Relaxed point defects in Mg2InSbN4 (Pmn21)

Each is one defect in a periodic cell, named by the atoms that it adds and removes. Nearby atoms may have rearranged, and its site needn't be the most stable one. Unless it was free, the lattice is the bulk crystal's, which may come from another functional.

Mg in place of one Sb atom (In8Mg17N32Sb7, charge -2, atomic moments summing to 0.7 μB), loosely relaxed in r2SCAN:
64
Lattice="6.8313 5.9434 -5.4865 6.8313 -5.9434 -5.4865 -6.8313 5.9434 -5.4865" pbc="T T T"
Mg 5.106 4.948 -13.736
N 3.404 3.881 -13.151
N 4.999 6.907 -13.075
N 6.831 4.047 -12.999
Mg 1.695 0.989 -10.958
Mg 5.121 0.959 -10.971
Mg 8.541 0.958 -10.971
Mg 11.966 0.989 -10.958
In 3.403 3.96 -10.977
Sb 6.83 3.999 -10.996
Mg 1.7 6.933 -10.967
Mg 5.147 6.95 -10.968
N 6.831 2.079 -10.428
N -0.001 8.007 -10.413
N 3.407 1.931 -10.258
N 10.254 1.931 -10.258
N -0.001 2.064 -10.35
N 5.205 4.948 -10.321
N 1.602 4.963 -10.301
N 3.399 7.844 -10.251
Mg 5.135 -0.997 -8.306
Mg 8.527 -0.997 -8.306
Sb 3.427 1.958 -8.261
In 6.831 1.979 -8.255
Sb 10.235 1.958 -8.261
Sb 3.427 7.908 -8.256
Mg 1.724 -0.995 -8.249
Mg -1.734 4.963 -8.179
Mg 1.731 4.963 -8.177
Mg 5.123 4.964 -8.227
In 0 7.937 -8.23
In -0.001 2.008 -8.12
N 3.426 -2.062 -7.665
N -3.446 3.867 -7.676
N 3.444 3.866 -7.676
N 1.831 0.964 -7.588
N 5.036 0.978 -7.573
N 8.626 0.979 -7.572
N -0.002 4.074 -7.618
N 5.035 6.94 -7.565
N -1.808 6.955 -7.583
N 1.808 6.956 -7.582
N 6.831 -1.918 -7.493
N 6.83 4.023 -7.523
In 3.426 -1.984 -5.491
Sb 6.83 -1.977 -5.493
Mg 1.682 1.007 -5.482
Mg 5.13 0.99 -5.481
In -3.358 3.977 -5.479
Mg 0.002 3.981 -5.455
In 3.355 3.977 -5.478
Sb 6.83 3.978 -5.52
N -0.001 1.984 -4.996
N -1.671 4.999 -4.856
N 1.669 4.999 -4.854
N 1.623 -0.994 -4.834
N 5.226 -0.98 -4.816
N 3.43 1.901 -4.765
N -5.232 4.945 -4.848
N 5.229 4.945 -4.848
In 0 2.013 -2.899
Sb 3.404 1.965 -2.77
Mg 1.707 -0.979 -2.74
N 1.796 0.997 -2.079

Mg in place of one In atom (In7Mg17N32Sb8, charge -1), relaxed in r2SCAN:
64
Lattice="6.8313 5.9434 -5.4865 6.8313 -5.9434 -5.4865 -6.8313 5.9434 -5.4865" pbc="T T T"
Mg 5.13 4.984 -13.716
Sb 3.457 7.894 -13.738
N 3.424 3.876 -13.163
N 5.075 6.959 -13.098
N 6.833 4.024 -13.004
Mg 5.129 0.985 -10.974
Mg 8.537 0.985 -10.973
Sb 0.003 3.951 -10.969
In 3.414 3.954 -10.979
Sb 6.835 3.985 -11.006
Mg 1.709 6.931 -10.984
Mg 5.147 6.946 -11.015
Mg 1.683 1.011 -10.937
Mg 11.984 1.011 -10.937
N 0.001 2.074 -10.353
N 6.833 2.069 -10.42
N 0.002 8.01 -10.422
N 3.427 1.914 -10.258
N 10.239 1.913 -10.258
N 1.613 4.965 -10.326
N 5.225 4.966 -10.331
N 3.424 7.85 -10.257
Sb 3.379 1.949 -8.252
Sb 3.421 7.898 -8.255
Mg 1.706 -0.96 -8.229
Mg 5.126 -0.992 -8.231
Mg 8.54 -0.992 -8.231
Mg 0.002 2.001 -8.238
In 6.834 1.986 -8.238
Mg -1.695 4.927 -8.23
Mg 1.699 4.926 -8.231
Mg 5.118 4.957 -8.234
In 0.003 7.927 -8.241
N 3.413 -2.068 -7.676
N -3.422 3.877 -7.676
N 3.427 3.876 -7.676
N 1.761 1.015 -7.611
N 5.023 0.989 -7.59
N 8.646 0.99 -7.59
N -1.802 6.921 -7.585
N 1.808 6.92 -7.584
N 5.029 6.929 -7.563
N 6.833 -1.905 -7.492
N 0.002 3.983 -7.538
N 6.833 4.034 -7.518
Sb 0 3.967 -5.561
In 3.42 -1.99 -5.491
Mg 1.689 1.003 -5.529
Mg 5.127 0.987 -5.497
In -3.41 3.954 -5.5
In 3.414 3.955 -5.5
Sb 6.833 3.985 -5.517
N 0.002 2.068 -4.908
N 1.61 -0.976 -4.844
N 5.221 -0.979 -4.839
N 3.412 1.907 -4.771
N 1.604 4.949 -4.84
N -5.218 4.953 -4.841
N -1.602 4.95 -4.84
N 5.221 4.954 -4.841
Sb 3.416 1.956 -2.769
Mg 1.717 -0.986 -2.747
In 0.003 2.001 -2.741
N 1.808 0.986 -2.076

Sb in place of one Mg atom (In8Mg15N32Sb9, charge +3), loosely relaxed in r2SCAN:
64
Lattice="6.8313 5.9434 -5.4865 6.8313 -5.9434 -5.4865 -6.8313 5.9434 -5.4865" pbc="T T T"
Mg 5.123 4.962 -13.72
N 3.409 3.878 -13.159
N 5.006 6.924 -13.065
N 6.824 4.036 -13.002
Sb 1.697 1.002 -10.967
Mg 5.18 0.97 -10.99
Mg 8.534 1.008 -10.969
Mg 11.901 0.971 -10.987
In 3.436 4.043 -11.008
Sb 6.832 3.991 -11.004
Mg 1.707 6.95 -10.976
Mg 5.115 6.931 -10.973
N 0.049 2.026 -10.41
N 6.815 2.081 -10.413
N 0.013 8.028 -10.393
N 3.365 1.882 -10.275
N 1.622 4.948 -10.32
N 5.22 4.956 -10.316
N 10.253 1.929 -10.249
N 3.407 7.858 -10.242
Mg 8.546 -0.976 -8.252
Sb 10.229 1.96 -8.255
Sb -3.348 7.937 -8.274
Mg 1.716 -1.014 -8.177
Mg 5.112 -0.996 -8.237
Sb 3.418 1.956 -8.175
In 6.844 1.987 -8.249
Mg -1.713 4.941 -8.235
Mg 1.707 4.958 -8.225
Mg 5.114 4.959 -8.237
In 0.02 7.935 -8.21
Sb 3.402 7.901 -8.244
In -0.036 1.993 -8.125
N 3.416 -2.066 -7.681
N -3.42 3.881 -7.664
N 3.414 3.871 -7.683
N 1.791 0.973 -7.622
N 5.032 0.983 -7.583
N 8.628 0.983 -7.575
N -1.804 6.916 -7.579
N 1.805 6.919 -7.57
N 5.025 6.928 -7.576
N 6.844 -1.928 -7.531
N 0 4.036 -7.516
N 6.831 4.042 -7.517
Sb 6.848 -1.902 -5.552
In 3.406 -1.991 -5.505
Mg 1.693 0.979 -5.505
Mg 5.139 0.98 -5.475
In -3.338 3.902 -5.513
Sb 0.013 4.003 -5.515
In 3.391 3.964 -5.49
Sb 6.756 3.954 -5.545
N 0.005 2.068 -4.959
N -5.222 5.025 -4.862
N 1.609 -0.971 -4.837
N 5.235 -1.018 -4.838
N 3.399 1.895 -4.764
N -1.603 4.965 -4.832
N 1.615 4.972 -4.841
N 5.207 4.962 -4.837
Mg 1.716 -1.039 -2.772
In -0.076 2.014 -2.817
N 1.797 1 -2.02

Sb in place of one In atom (In7Mg16N32Sb9, charge +2), loosely relaxed in r2SCAN:
64
Lattice="6.8313 5.9434 -5.4865 6.8313 -5.9434 -5.4865 -6.8313 5.9434 -5.4865" pbc="T T T"
Mg 5.142 4.919 -13.728
N 3.425 3.88 -13.172
N 5.152 6.995 -13.113
N 6.834 4.024 -12.987
Mg 1.724 0.966 -10.982
Mg 5.138 0.999 -10.98
Mg 8.529 1 -10.98
Mg 11.944 0.967 -10.979
In 3.424 3.959 -11.002
Sb 6.833 3.974 -10.99
Mg 1.716 6.943 -10.968
Mg 5.139 6.927 -10.942
N 6.833 2.063 -10.395
N 0.002 8.005 -10.431
N 3.405 1.914 -10.265
N 10.261 1.914 -10.265
N 0.002 2.089 -10.271
N 1.621 4.958 -10.316
N 5.218 4.959 -10.332
N 3.432 7.85 -10.257
Sb 3.437 1.997 -8.286
Sb 10.235 1.998 -8.286
In 0.003 7.939 -8.251
Sb 3.418 7.902 -8.256
Mg 1.693 -1.02 -8.242
Mg 5.112 -1.004 -8.242
Mg 8.556 -1.004 -8.241
Sb -0.002 2.024 -8.237
In 6.834 1.981 -8.226
Mg -1.742 4.976 -8.24
Mg 1.745 4.976 -8.239
Mg 5.124 4.954 -8.235
N 3.409 -2.062 -7.687
N -3.404 3.88 -7.662
N 3.407 3.879 -7.663
N 4.984 0.965 -7.578
N 8.687 0.966 -7.578
N 1.683 1.056 -7.631
N -1.798 6.93 -7.582
N 1.804 6.93 -7.582
N 5.036 6.934 -7.569
N 6.834 -1.933 -7.497
N 0.004 3.926 -7.549
N 6.834 4.021 -7.519
In 3.411 -1.984 -5.517
Sb 6.832 -1.901 -5.509
Mg 1.697 0.984 -5.457
Mg 5.12 1 -5.482
In -3.427 3.948 -5.482
In 3.43 3.948 -5.482
Sb 0.002 3.968 -5.472
Sb 6.832 3.976 -5.523
N 0.002 2.057 -4.939
N -1.604 4.954 -4.865
N 1.607 4.955 -4.864
N 1.617 -0.984 -4.847
N 5.213 -0.986 -4.83
N 3.403 1.907 -4.772
N -5.226 4.958 -4.835
N 5.228 4.958 -4.834
In 0.002 1.97 -2.76
Sb 3.419 1.958 -2.771
Mg 1.711 -0.989 -2.749
N 1.801 0.992 -2.085

Sb in place of one In atom (In7Mg16N32Sb9, charge +1, atomic moments summing to 0.7 μB), loosely relaxed in r2SCAN:
64
Lattice="6.8313 5.9434 -5.4865 6.8313 -5.9434 -5.4865 -6.8313 5.9434 -5.4865" pbc="T T T"
Mg 5.131 4.929 -13.726
N 3.42 3.879 -13.172
N 5.089 6.98 -13.095
N 6.833 4.03 -12.994
Mg 1.726 0.977 -10.976
Mg 5.138 0.999 -10.981
Mg 8.528 0.999 -10.98
Mg 11.941 0.976 -10.976
In 3.421 3.961 -10.996
Sb 6.833 3.983 -10.995
Mg 1.706 6.943 -10.971
Mg 5.129 6.929 -10.946
N 6.833 2.07 -10.408
N 0.002 8.016 -10.423
N 3.416 1.918 -10.263
N 10.251 1.918 -10.263
N 0.002 2.089 -10.294
N 1.618 4.963 -10.318
N 5.219 4.963 -10.328
N 3.424 7.853 -10.258
Sb 3.455 1.982 -8.272
Sb 10.211 1.981 -8.272
Sb 3.415 7.901 -8.255
Mg 1.704 -1.015 -8.24
Mg 5.119 -1 -8.244
Mg 8.548 -1 -8.244
Sb 0.004 1.973 -8.226
In 6.834 1.987 -8.232
Mg -1.737 4.965 -8.241
Mg 1.741 4.965 -8.24
Mg 5.126 4.959 -8.233
In 0.003 7.94 -8.245
N 3.416 -2.064 -7.685
N -3.413 3.881 -7.67
N 3.418 3.882 -7.67
N 1.747 1.036 -7.608
N 5.023 0.967 -7.579
N 8.644 0.967 -7.578
N 0.002 3.92 -7.554
N -1.796 6.924 -7.582
N 1.802 6.924 -7.582
N 5.033 6.935 -7.569
N 6.833 -1.933 -7.51
N 6.833 4.032 -7.516
In 3.414 -1.983 -5.51
Sb 6.833 -1.912 -5.515
Mg 1.706 0.985 -5.46
Mg 5.129 0.999 -5.485
In -3.426 3.949 -5.491
In 3.429 3.949 -5.491
Sb 0.002 3.967 -5.487
Sb 6.833 3.987 -5.518
N 0.002 2.055 -4.94
N -1.605 4.954 -4.867
N 1.608 4.954 -4.866
N 1.615 -0.981 -4.841
N 5.217 -0.98 -4.831
N 3.412 1.91 -4.771
N -5.221 4.964 -4.834
N 5.224 4.964 -4.834
In 0.002 1.973 -2.759
Sb 3.421 1.958 -2.768
Mg 1.71 -0.985 -2.746
N 1.803 0.992 -2.082

In in place of one N atom (In9Mg16N31Sb8, charge +2), loosely relaxed in r2SCAN:
64
Lattice="6.8313 5.9434 -5.4865 6.8313 -5.9434 -5.4865 -6.8313 5.9434 -5.4865" pbc="T T T"
Mg 5.119 4.948 -13.711
Sb 3.43 7.928 -13.716
N 3.432 3.867 -13.185
N 6.855 4.057 -12.996
N 4.979 6.906 -12.996
Sb 6.828 4.044 -10.994
In 3.424 4.074 -11.002
Mg 1.733 7.035 -10.997
Sb 0.009 9.969 -10.967
Mg 1.809 0.949 -10.92
Mg 5.108 1.055 -10.911
Mg 5.145 6.994 -10.929
Mg 8.363 1.158 -10.813
N 0.018 8.062 -10.362
N 10.339 1.851 -10.287
N 6.737 2.169 -10.339
N 5.241 5.035 -10.311
N 1.667 5.112 -10.343
N 3.383 2.036 -10.212
N 3.455 7.928 -10.235
Mg 8.6 -0.93 -8.281
Mg -1.659 4.967 -8.263
Mg 1.693 4.988 -8.288
Mg 5.233 4.974 -8.262
Sb 3.454 8.051 -8.262
Mg 1.741 -0.933 -8.203
Mg 5.137 -0.883 -8.231
Sb 3.435 2.085 -8.214
In 6.819 2.058 -8.172
In 0.046 7.942 -8.188
In 0.011 1.939 -8.057
Sb -3.386 7.855 -8.132
N -3.372 3.907 -7.701
N 3.45 -1.965 -7.644
N 6.869 -1.774 -7.624
N 8.634 1.036 -7.619
N 1.87 1.047 -7.524
N 5.016 1.085 -7.543
N 0.033 4.027 -7.524
N 3.451 4.017 -7.529
N 6.878 4.079 -7.465
N -1.747 6.917 -7.501
N 5.036 6.975 -7.464
N 1.947 6.952 -7.444
Mg 3.545 5.976 -6.292
Sb 6.937 -1.924 -5.584
In 3.481 -1.932 -5.471
Mg 5.191 0.971 -5.458
In -3.363 4.011 -5.519
Sb 0.05 4.058 -5.516
Mg 1.709 0.943 -5.437
In 3.398 3.624 -5.315
In 5.676 -4.718 -5.116
N 5.291 -0.971 -4.855
N 0.052 2.128 -4.929
N 1.748 5.038 -4.938
N 5.109 4.956 -4.888
N 1.635 -1.012 -4.811
N -5.188 4.963 -4.798
N -1.565 5.018 -4.837
N 3.435 1.691 -4.634
Mg 1.739 -0.968 -2.724
In 0.047 2.101 -2.748
N 1.78 1.001 -2.004

In in place of one N atom (In9Mg16N31Sb8, charge +4), loosely relaxed in r2SCAN:
64
Lattice="6.8313 5.9434 -5.4865 6.8313 -5.9434 -5.4865 -6.8313 5.9434 -5.4865" pbc="T T T"
Mg 5.076 5.001 -13.708
N 3.369 3.962 -13.149
N 6.783 4.053 -13.008
N 4.943 6.984 -13.047
Mg 11.72 0.901 -10.975
In 3.401 4 -10.988
Sb 6.82 4.043 -11.012
Mg 1.626 6.92 -10.954
Mg 8.512 1.052 -10.908
Mg 5.077 6.886 -10.94
Mg 5.268 1.157 -10.841
In 1.232 1.284 -10.74
N -0.028 8.056 -10.366
N 3.322 1.867 -10.304
N 6.887 2.17 -10.347
N 1.574 4.943 -10.33
N 5.194 4.948 -10.303
N 10.236 2.03 -10.209
N 3.367 7.663 -10.139
Mg 1.667 -0.991 -8.251
Mg 5.051 -0.96 -8.255
Sb 3.394 1.985 -8.25
Mg -1.709 4.969 -8.29
Mg 8.517 -0.907 -8.218
In 6.809 2.042 -8.187
Sb 10.187 2.078 -8.214
Mg 1.672 4.975 -8.238
Mg 5.074 4.96 -8.223
In -0.056 7.943 -8.188
Sb 3.356 7.851 -8.151
In -0.065 2.02 -7.843
N 3.368 -2.077 -7.736
N 3.362 3.893 -7.694
N 6.789 -1.894 -7.567
N 1.768 0.992 -7.626
N 4.993 1.005 -7.607
N 8.615 1.064 -7.546
N -3.472 4.008 -7.515
N -0.038 4.099 -7.505
N 6.765 4.063 -7.486
N -1.963 6.935 -7.486
N 1.732 6.915 -7.5
N 5.026 6.939 -7.52
Mg -3.54 5.936 -6.386
In 3.362 -1.918 -5.554
Sb 6.803 -1.896 -5.577
Mg 1.684 1.036 -5.492
Mg 5.108 1.039 -5.508
In 3.344 3.994 -5.518
Sb 6.782 4.011 -5.508
Sb -0.067 4.099 -5.499
In -3.427 3.66 -5.285
N -0.067 2.133 -5.007
N 5.191 -0.973 -4.869
N 1.589 -0.91 -4.859
N -1.768 5.045 -4.909
N -5.197 5.054 -4.916
N 3.377 1.955 -4.786
N 1.553 5.014 -4.809
N 5.177 4.972 -4.81
Mg 1.577 -0.996 -2.811
In -0.062 2.012 -2.824
Sb 3.372 2.101 -2.815
N 1.789 1.019 -2.028

In in place of one N atom (In9Mg16N31Sb8, charge +6), loosely relaxed in r2SCAN:
64
Lattice="6.8313 5.9434 -5.4865 6.8313 -5.9434 -5.4865 -6.8313 5.9434 -5.4865" pbc="T T T"
Mg 5.123 5.056 -13.717
N 3.456 3.825 -13.229
N 5.021 6.996 -13.104
N 6.845 4.342 -12.872
Mg 1.759 7.319 -11.218
In 3.736 3.812 -11.121
Mg 1.738 0.946 -10.986
Mg 11.907 0.898 -10.99
Mg 5.17 0.99 -11.004
Mg 5.109 6.956 -11.033
Mg 8.497 1.077 -10.934
Sb 6.873 4.126 -10.889
N 6.816 2.163 -10.494
N 0.005 1.985 -10.429
N 3.424 1.927 -10.299
N 10.259 1.943 -10.31
N 5.215 5.038 -10.261
N 3.425 7.842 -10.26
N 0.002 7.935 -10.282
In 0.107 5.935 -9.029
Mg 8.58 -1.043 -8.376
Mg 5.062 -0.986 -8.324
Sb 10.222 1.926 -8.312
Sb 3.442 1.974 -8.289
In 6.798 1.969 -8.316
Sb 3.424 7.875 -8.286
Mg 1.75 -0.901 -8.236
In 0.011 1.998 -8.232
Mg 5.123 4.936 -8.19
Mg -1.972 4.787 -8.029
In -0.044 8.372 -8.029
N 3.4 -2.097 -7.669
N 6.816 -1.997 -7.687
N 5.031 0.944 -7.659
N 8.605 0.897 -7.693
N -1.67 6.874 -7.67
N 1.679 6.913 -7.693
N 1.82 1.054 -7.632
N -3.575 3.766 -7.596
N 3.539 3.816 -7.583
N -0.004 4.126 -7.606
N 5.019 6.921 -7.57
N 6.822 3.965 -7.496
Mg 1.942 4.896 -7.294
Sb 6.578 -2.255 -5.785
Mg 1.724 1.018 -5.563
Mg 5.097 1.014 -5.626
In 3.31 -1.986 -5.52
Sb -0.038 3.974 -5.521
Sb 6.858 3.98 -5.516
In 3.564 3.818 -5.379
In -3.438 3.949 -5.443
N 1.671 4.946 -5.077
N 0.002 2.061 -5.03
N -1.626 4.967 -4.905
N 5.374 -0.976 -4.812
N 1.663 -0.89 -4.753
N 3.437 1.811 -4.772
N -5.22 4.931 -4.811
N 5.272 4.915 -4.788
In 0.024 1.812 -2.886
Sb 3.433 1.862 -2.801
Mg 1.681 -1.02 -2.686
N 1.826 0.952 -2.077

In in place of one N atom (In9Mg16N31Sb8, charge -2), loosely relaxed in r2SCAN:
64
Lattice="6.8313 5.9434 -5.4865 6.8313 -5.9434 -5.4865 -6.8313 5.9434 -5.4865" pbc="T T T"
Mg 5.151 4.982 -13.734
N 3.46 3.807 -13.397
N 5.033 6.943 -13.053
N 6.827 4.018 -13.037
In 3.522 3.921 -11.19
Mg 1.697 7.329 -11.193
Mg 1.681 1.046 -10.969
Mg 5.147 0.991 -10.984
Mg 11.879 0.994 -11.024
Sb 6.863 3.978 -11.036
Mg 5.069 6.899 -10.966
Mg 8.503 1.087 -10.738
N -0.093 2.01 -10.498
N -0.051 8.103 -10.466
N 6.78 2.096 -10.381
N 5.295 4.936 -10.361
N 3.437 1.883 -10.274
N 3.407 7.987 -10.276
N 10.256 1.945 -10.231
In 1.778 5.204 -9.743
Mg 1.686 -0.965 -8.26
Mg 8.512 -1.03 -8.26
In -0.005 2.044 -8.312
Sb 3.381 1.995 -8.265
Sb 10.281 1.996 -8.256
Mg -1.667 4.928 -8.288
Mg 5.036 4.938 -8.28
In 0.043 7.891 -8.281
Sb 3.354 7.932 -8.256
Mg 5.058 -0.965 -8.229
In 6.744 2.049 -8.23
N 3.377 -2.032 -7.713
N 6.744 -1.986 -7.687
N 8.603 1.011 -7.709
N -3.424 3.909 -7.667
N 1.767 1.001 -7.612
N 4.992 0.999 -7.586
N -1.763 6.89 -7.588
N 4.941 6.899 -7.618
N 3.452 3.832 -7.477
N 6.803 4.097 -7.535
N -0.07 3.981 -7.371
N 1.803 7.146 -7.286
Mg 1.73 5.031 -7.213
Sb 6.741 -1.977 -5.636
In 3.359 -2.002 -5.548
Mg 5.135 0.94 -5.518
Mg 1.671 0.959 -5.532
In -3.432 4.09 -5.497
Sb 6.786 4.094 -5.53
Sb -0.126 3.884 -5.388
In 3.498 3.834 -5.295
N 1.587 4.929 -4.982
N 1.612 -0.989 -4.851
N 5.088 -1.028 -4.903
N -0.029 1.964 -4.881
N 3.399 1.774 -4.782
N -5.251 5.024 -4.844
N -1.641 5.015 -4.787
N 5.189 5.034 -4.815
Mg 1.702 -0.995 -2.775
Sb 3.43 1.846 -2.797
In -0.039 1.885 -2.721
N 1.805 0.947 -2.073

In in place of one N atom (In9Mg16N31Sb8, charge +3, atomic moments summing to 0.7 μB), loosely relaxed in r2SCAN:
64
Lattice="6.8313 5.9434 -5.4865 6.8313 -5.9434 -5.4865 -6.8313 5.9434 -5.4865" pbc="T T T"
Mg 5.075 5.001 -13.705
N 3.366 3.966 -13.147
N 6.787 4.05 -13.009
N 4.949 6.986 -13.039
In 3.364 3.999 -10.979
Sb 6.816 4.038 -11.01
Mg 1.628 6.919 -10.958
Mg 11.796 0.922 -10.945
Mg 8.528 1.05 -10.914
Mg 5.095 6.883 -10.94
Mg 5.268 1.154 -10.832
In 1.179 1.239 -10.669
N 6.896 2.163 -10.352
N -0.031 8.052 -10.37
N 3.31 1.855 -10.301
N 5.184 4.935 -10.307
N 1.55 4.963 -10.345
N 10.256 2.03 -10.217
N 3.376 7.642 -10.134
Mg 5.048 -0.949 -8.275
Mg -1.711 4.98 -8.296
Mg 1.658 4.969 -8.259
Mg 1.683 -1 -8.244
Mg 8.514 -0.899 -8.231
Sb 3.388 1.982 -8.249
In 6.818 2.047 -8.188
Sb 10.202 2.082 -8.22
Mg 5.075 4.963 -8.222
In -0.061 7.937 -8.194
Sb 3.362 7.846 -8.144
In -0.041 1.979 -7.981
N 3.377 -2.083 -7.724
N 3.357 3.896 -7.703
N 6.783 -1.836 -7.602
N 1.802 0.971 -7.572
N 5.003 1.018 -7.622
N 8.625 1.073 -7.554
N -3.469 4.012 -7.526
N -0.044 4.059 -7.528
N 6.766 4.066 -7.481
N -1.966 6.94 -7.471
N 1.73 6.911 -7.505
N 5.03 6.937 -7.508
Mg -3.558 5.945 -6.353
Sb 6.748 -1.888 -5.586
In 3.374 -1.897 -5.542
Mg 1.674 1.04 -5.474
Mg 5.09 1.071 -5.518
In 3.347 4.001 -5.525
Sb 6.797 4.011 -5.5
Sb -0.064 4.072 -5.52
In -3.418 3.637 -5.299
N -0.069 2.128 -4.971
N 5.156 -0.887 -4.87
N -5.154 4.987 -4.908
N -1.763 5.035 -4.931
N 1.578 -0.914 -4.85
N 3.364 1.969 -4.773
N 1.55 5.011 -4.83
N 5.176 4.958 -4.809
Mg 1.575 -0.985 -2.802
In -0.064 2.051 -2.788
Sb 3.361 2.099 -2.8
N 1.78 1.022 -2.013

In in place of one N atom (In9Mg16N31Sb8, charge +5, atomic moments summing to 0.6 μB), loosely relaxed in r2SCAN:
64
Lattice="6.8313 5.9434 -5.4865 6.8313 -5.9434 -5.4865 -6.8313 5.9434 -5.4865" pbc="T T T"
Mg 5.119 5.054 -13.719
N 3.448 3.831 -13.232
N 5.024 6.999 -13.102
N 6.837 4.31 -12.89
Mg 1.754 7.278 -11.222
In 3.671 3.83 -11.105
Mg 1.719 0.946 -10.981
Mg 11.932 0.948 -10.999
Mg 5.156 0.984 -10.998
Mg 5.113 6.954 -11.024
Mg 8.497 1.078 -10.943
Sb 6.869 4.104 -10.907
N 0.004 2.02 -10.461
N 6.808 2.147 -10.488
N 3.417 1.92 -10.291
N 10.252 1.937 -10.311
N 5.208 5.022 -10.276
N 3.416 7.837 -10.267
N -0.005 7.939 -10.297
In 0.165 5.891 -9.085
Mg 8.564 -1.043 -8.39
Mg 5.081 -1.01 -8.282
Sb 10.225 1.934 -8.316
In 0.007 2.004 -8.278
Sb 3.434 1.961 -8.281
In 6.792 1.965 -8.311
Sb 3.415 7.877 -8.289
Mg 1.744 -0.913 -8.229
Mg 5.123 4.932 -8.201
Mg -1.961 4.801 -8.074
In -0.074 8.333 -8.046
N 3.39 -2.102 -7.674
N 6.829 -1.982 -7.668
N 8.608 0.903 -7.707
N -1.693 6.873 -7.661
N 1.674 6.909 -7.695
N 5.026 0.94 -7.646
N 1.805 1.049 -7.622
N -3.563 3.779 -7.603
N 3.538 3.81 -7.584
N -0.009 4.12 -7.594
N 5.002 6.906 -7.581
N 6.824 3.967 -7.499
Mg 1.936 4.887 -7.289
Sb 6.829 -2.106 -5.705
Mg 5.082 0.996 -5.604
In 3.388 -1.979 -5.515
Mg 1.707 1.011 -5.545
Sb -0.052 3.961 -5.515
Sb 6.857 3.98 -5.516
In 3.569 3.827 -5.376
In -3.435 3.949 -5.448
N 1.664 4.944 -5.088
N -0.007 2.059 -4.993
N -1.627 4.964 -4.88
N 5.34 -0.987 -4.821
N 1.667 -0.919 -4.778
N 3.423 1.823 -4.766
N -5.219 4.928 -4.811
N 5.273 4.938 -4.799
In 0.005 1.866 -2.827
Sb 3.419 1.866 -2.792
Mg 1.681 -1.019 -2.705
N 1.815 0.946 -2.077

In in place of one N atom (In9Mg16N31Sb8, charge -1, atomic moments summing to 0.6 μB), loosely relaxed in r2SCAN:
64
Lattice="6.8313 5.9434 -5.4865 6.8313 -5.9434 -5.4865 -6.8313 5.9434 -5.4865" pbc="T T T"
Mg 5.139 4.975 -13.724
N 3.448 3.814 -13.343
N 5.021 6.94 -13.05
N 6.827 4.014 -13.036
Mg 1.684 7.403 -11.188
In 3.539 3.863 -11.144
Mg 1.677 1.04 -10.972
Mg 5.161 0.978 -10.986
Mg 11.868 0.992 -11.023
Sb 6.873 3.98 -11.038
Mg 5.067 6.899 -10.963
Mg 8.505 1.087 -10.762
N -0.099 1.989 -10.479
N -0.071 8.124 -10.459
N 6.787 2.095 -10.384
N 5.298 4.929 -10.37
N 3.446 1.833 -10.259
N 3.415 8.007 -10.276
N 10.245 1.946 -10.228
In 1.811 5.261 -9.802
Mg 1.686 -0.971 -8.259
Mg 8.516 -1.02 -8.263
In -0.012 2.022 -8.301
Sb 3.386 1.973 -8.259
Sb 10.276 1.999 -8.255
Mg -1.684 4.93 -8.284
Mg 5.038 4.94 -8.292
In 0.037 7.894 -8.283
Sb 3.36 7.934 -8.264
Mg 5.072 -0.972 -8.224
In 6.743 2.051 -8.238
N 3.381 -2.036 -7.712
N 8.602 1.021 -7.696
N -3.431 3.907 -7.658
N 6.762 -1.971 -7.647
N 1.768 0.995 -7.606
N 4.999 0.994 -7.577
N -1.775 6.895 -7.59
N 4.948 6.904 -7.622
N 3.439 3.829 -7.514
N 6.796 4.096 -7.533
N -0.065 3.983 -7.397
N 1.806 7.123 -7.317
Mg 1.731 5.025 -7.236
Sb 6.732 -2.001 -5.603
In 3.362 -2 -5.548
Mg 5.136 0.94 -5.507
Mg 1.672 0.959 -5.525
In -3.428 4.102 -5.491
Sb 6.774 4.102 -5.532
Sb -0.114 3.88 -5.412
In 3.497 3.832 -5.327
N 1.591 4.926 -4.997
N 1.618 -0.989 -4.85
N 5.09 -1.032 -4.893
N -0.028 1.975 -4.882
N 3.398 1.788 -4.78
N -5.259 5.021 -4.846
N -1.62 5.001 -4.792
N 5.174 5.029 -4.815
Mg 1.698 -0.994 -2.774
Sb 3.423 1.863 -2.796
In -0.036 1.906 -2.718
N 1.802 0.953 -2.079

In in place of one Mg atom (In9Mg15N32Sb8, charge +1), loosely relaxed in r2SCAN:
64
Lattice="6.8313 5.9434 -5.4865 6.8313 -5.9434 -5.4865 -6.8313 5.9434 -5.4865" pbc="T T T"
Mg 5.122 4.956 -13.72
N 3.412 3.879 -13.162
N 5.015 6.924 -13.062
N 6.824 4.028 -12.998
In 1.698 0.983 -10.969
Mg 5.152 0.99 -10.979
Mg 8.532 0.999 -10.973
Mg 11.933 0.989 -10.978
In 3.43 3.999 -10.991
Sb 6.832 3.983 -11.002
Mg 1.701 6.934 -10.97
Mg 5.126 6.931 -10.975
N -0.046 2.089 -10.381
N 6.832 2.071 -10.415
N -0.005 7.999 -10.404
N 10.241 1.91 -10.251
N 1.611 4.951 -10.323
N 5.229 4.964 -10.316
N 3.457 1.945 -10.239
N 3.416 7.838 -10.246
Sb 10.237 1.954 -8.256
Mg 1.715 -1.01 -8.198
Mg 5.112 -0.99 -8.233
Mg 8.541 -0.985 -8.232
In -0.023 2.006 -8.182
Sb 3.428 1.972 -8.218
In 6.837 1.986 -8.244
Mg -1.72 4.954 -8.232
Mg 1.712 4.957 -8.231
Mg 5.124 4.959 -8.23
In 0.004 7.929 -8.227
Sb 3.411 7.898 -8.249
N 3.421 -2.073 -7.67
N -3.419 3.873 -7.673
N 3.418 3.887 -7.668
N 1.802 0.986 -7.61
N 5.032 0.985 -7.576
N 8.632 0.983 -7.571
N -1.816 6.929 -7.579
N 1.804 6.924 -7.575
N 5.03 6.931 -7.577
N 6.832 -1.915 -7.515
N 6.836 4.033 -7.511
N -0.003 4.05 -7.51
In 3.415 -1.997 -5.496
Sb 6.822 -1.929 -5.521
Mg 1.7 0.992 -5.498
Mg 5.127 0.988 -5.487
In -3.385 3.912 -5.503
Sb 0.002 4.003 -5.513
In 3.407 3.976 -5.492
Sb 6.804 3.952 -5.52
N -0.002 2.077 -4.957
N 1.612 -0.98 -4.854
N 5.214 -0.983 -4.834
N 3.412 1.921 -4.787
N -5.215 4.897 -4.813
N -1.617 4.963 -4.836
N 1.608 4.971 -4.83
N 5.227 4.964 -4.837
Mg 1.714 -1.015 -2.775
In -0.035 2.008 -2.795
Sb 3.438 1.978 -2.798
N 1.794 0.986 -2.155
